Relaxed structures: Al0.3125Ga0.6875As0.9375Sb0.0625/In0.625Ga0.375As on In0.1875Ga0.8125As(001)

Each layer is strained to the substrate's lattice, and an alloy is one quasirandom cell.

Bulk Al0.3125Ga0.6875As0.9375Sb0.0625, strained in its (001) plane (5 Al, 15 As, 11 Ga and 1 Sb atoms), relaxed in r2SCAN+rVV10:
32
Lattice="8.1077 0 0 0 8.1077 0 0 0 11.2831" pbc="T T T"
Al 0.001 0.014 0.686
Al 4.054 0.001 0.7
Ga 0 4.034 0.681
Al 4.053 4.053 0.697
As 2.014 0.022 2.086
As 6.095 0.016 2.087
As 2.013 4.036 2.087
As 6.094 4.041 2.089
Al 1.923 6.083 3.438
Ga 2.022 2.029 3.529
Ga 6.087 2.028 3.527
Ga 6.168 6.082 3.46
As 0 2.027 4.937
As 4.054 2.027 4.939
As 0.002 6.082 4.941
Sb 4.049 6.079 4.938
Ga 8.107 0.008 6.349
Ga 8.107 4.047 6.348
Ga 4.058 0.087 6.423
Ga 4.058 3.965 6.423
As 2.012 0.017 7.782
As 6.098 0.015 7.786
As 2.013 4.037 7.781
As 6.097 4.038 7.784
Ga 2.013 2.028 9.19
Ga 6.098 2.028 9.186
Ga 2.026 6.079 9.169
Al 6.081 6.078 9.17
As 4.057 2.027 10.58
As 8.107 2.023 10.579
As 4.056 6.081 10.579
As 8.106 6.08 10.578

Bulk In0.625Ga0.375As, strained in its (001) plane (In0.625Ga0.375As), relaxed in r2SCAN+rVV10:
{"group": "Pm", "cell": {"a": 8.108, "b": 8.108, "c": 12.238, "beta": 90.0}, "sites": [["As", "1a", 0.249, 0, 0.6734], ["As", "1a", 0.2639, 0, 0.1775], ["As", "1a", 0.7377, 0, 0.1816], ["As", "1a", 0.7489, 0, 0.6877], ["As", "1b", 0.2496, 0.5, 0.1879], ["As", "1b", 0.2624, 0.5, 0.6823], ["As", "1b", 0.7369, 0.5, 0.6968], ["As", "1b", 0.7504, 0.5, 0.1919], ["As", "2c", 0.5021, 0.2501, 0.4544], ["As", "2c", 0.5112, 0.2374, 0.9352], ["As", "2c", 0.9881, 0.2502, 0.9254], ["As", "2c", 0.9991, 0.2367, 0.4449], ["Ga", "1a", 0.5036, 0, 0.5672], ["Ga", "1a", 0.505, 0, 0.0576], ["Ga", "1a", 0.9948, 0, 0.5664], ["Ga", "1b", 0.5049, 0.5, 0.5681], ["Ga", "2c", 0.7449, 0.2457, 0.8085], ["In", "1a", 0.997, 0, 0.0573], ["In", "1b", 0.5038, 0.5, 0.0585], ["In", "1b", 0.9945, 0.5, 0.5669], ["In", "1b", 0.996, 0.5, 0.0578], ["In", "2c", 0.2542, 0.2453, 0.8082], ["In", "2c", 0.2554, 0.245, 0.3166], ["In", "2c", 0.7456, 0.2449, 0.3172]]}

A superlattice of the two layers (9 Al, 46 As, 22 Ga, 17 In and 2 Sb atoms), relaxed in r2SCAN:
96
Lattice="8.1077 0 0 0 8.1077 0 0 0 35.279" pbc="T T T"
Al 0.011 0.029 0.712
Al 4.047 0.004 0.785
Ga 0.009 4.019 0.75
Al 4.045 4.052 0.792
As 2 0.029 2.143
As 6.111 0.023 2.125
As 6.102 4.038 2.145
As 2.008 4.033 2.164
Al 1.916 6.09 3.485
Ga 6.179 6.088 3.495
Ga 2.02 2.027 3.588
Ga 6.092 2.026 3.569
As 4.06 2.026 4.974
As 8.106 2.027 4.977
As 0.001 6.085 4.978
Sb 4.054 6.083 4.96
Ga 8.106 0.009 6.373
Ga 4.061 0.086 6.446
Ga 4.061 3.97 6.443
Ga 8.106 4.049 6.371
As 2.013 0.019 7.79
As 6.101 0.016 7.798
As 2.012 4.039 7.791
As 6.101 4.042 7.798
Ga 2.01 2.029 9.192
Ga 6.101 2.029 9.186
Ga 2.024 6.084 9.166
Al 6.085 6.083 9.172
As 4.058 2.028 10.56
As 8.106 2.019 10.578
As 0 6.09 10.572
As 4.056 6.085 10.558
Al 4.055 0.004 11.948
Ga 0 4.04 11.938
Al 4.054 4.056 11.939
Al 0.001 0.014 11.972
As 2.036 0.025 13.341
As 6.074 0.018 13.347
As 2.022 4.044 13.317
As 6.086 4.047 13.324
Al 1.948 6.078 14.673
Ga 6.137 6.075 14.703
Ga 2.042 2.047 14.757
Ga 6.067 2.044 14.763
As 0.005 2.028 16.105
As 0.005 6.082 16.106
As 4.05 2.099 16.19
Sb 4.04 6.017 16.215
In 0.013 0.004 17.722
In 0.015 4.05 17.723
In 4.043 0.096 17.841
Ga 4.047 3.961 17.765
As 5.99 4.021 19.209
As 2.126 4.022 19.253
As 1.992 0.013 19.4
As 6.118 0.013 19.355
In 6.072 2.067 20.902
In 2.074 6.027 20.919
In 6.04 6.026 20.855
In 2.043 2.066 20.964
As 8.08 5.962 22.446
As 8.08 2.13 22.507
As 4.089 2.023 22.571
As 4.09 6.078 22.565
Ga 4.091 4.052 23.94
Ga 8.058 4.063 23.951
Ga 4.101 8.104 23.952
In 8.057 8.084 23.953
As 2.025 4.057 25.233
As 2.133 8.102 25.344
As 6.068 4.056 25.417
As 5.969 8.102 25.53
In 2.065 2.065 26.875
Ga 6.038 2.062 26.877
In 2.067 6.039 26.881
Ga 6.036 6.042 26.881
As 8.009 2.027 28.293
As 8.008 6.079 28.294
As 4.15 2.137 28.426
As 4.151 5.968 28.425
In 8.06 -0.001 29.899
Ga 4.107 4.056 29.929
In 8.075 4.053 29.9
In 4.093 8.104 29.902
As 2.127 4.06 31.356
As 5.997 4.062 31.45
As 2.023 8.101 31.449
As 6.076 8.1 31.544
In 2.063 2.053 33.009
In 2.046 6.054 33.032
In 6.049 2.054 33.077
In 6.066 6.054 33.104
As 0.02 2.043 34.609
As 4.036 2.033 34.704
As 0.023 6.061 34.672
As 4.034 6.078 34.712
